Relaxed crystal structures

Y2Fe2Cl (P63/mmc), relaxed in r2SCAN:
{"group": "P6_3/mmc", "cell": {"a": 3.856, "c": 16.095}, "sites": [["Y", "4e", 0, 0, 0.1161], ["Fe", "4f", "1/3", "2/3", 0.509], ["Cl", "2c", "1/3", "2/3", 0.25]]}

Lu2Co2Cl (P63/mmc), relaxed in r2SCAN:
{"group": "P6_3/mmc", "cell": {"a": 3.864, "c": 15.543}, "sites": [["Lu", "4e", 0, 0, 0.1112], ["Co", "4f", "1/3", "2/3", 0.507], ["Cl", "2c", "1/3", "2/3", 0.25]]}

Lu2Co2Cl (P63/mmc), relaxed in PBEsol:
{"group": "P6_3/mmc", "cell": {"a": 3.796, "c": 15.197}, "sites": [["Lu", "4e", 0, 0, 0.1109], ["Co", "4f", "1/3", "2/3", 0.5037], ["Cl", "2c", "1/3", "2/3", 0.25]]}

Ca2Co2Cl (P63/mmc), relaxed in r2SCAN:
{"group": "P6_3/mmc", "cell": {"a": 3.862, "c": 16.366}, "sites": [["Ca", "4e", 0, 0, 0.1219], ["Co", "4f", "1/3", "2/3", 0.5033], ["Cl", "2c", "1/3", "2/3", 0.25]]}

Gd2Fe2I (P63/mmc), relaxed in PBEsol:
{"group": "P6_3/mmc", "cell": {"a": 3.905, "c": 16.979}, "sites": [["Gd", "4e", 0, 0, 0.1065], ["Fe", "4f", "1/3", "2/3", 0.5057], ["I", "2c", "1/3", "2/3", 0.25]]}

Gd2Fe2Br (P63/mmc), relaxed in r2SCAN:
{"group": "P6_3/mmc", "cell": {"a": 3.921, "c": 16.725}, "sites": [["Gd", "4e", 0, 0, 0.1123], ["Fe", "4f", "1/3", "2/3", 0.5088], ["Br", "2c", "1/3", "2/3", 0.25]]}

Lu2Fe2Cl (P63/mmc), relaxed in r2SCAN:
{"group": "P6_3/mmc", "cell": {"a": 3.8, "c": 15.731}, "sites": [["Lu", "4e", 0, 0, 0.1142], ["Fe", "4f", "1/3", "2/3", 0.5084], ["Cl", "2c", "1/3", "2/3", 0.25]]}
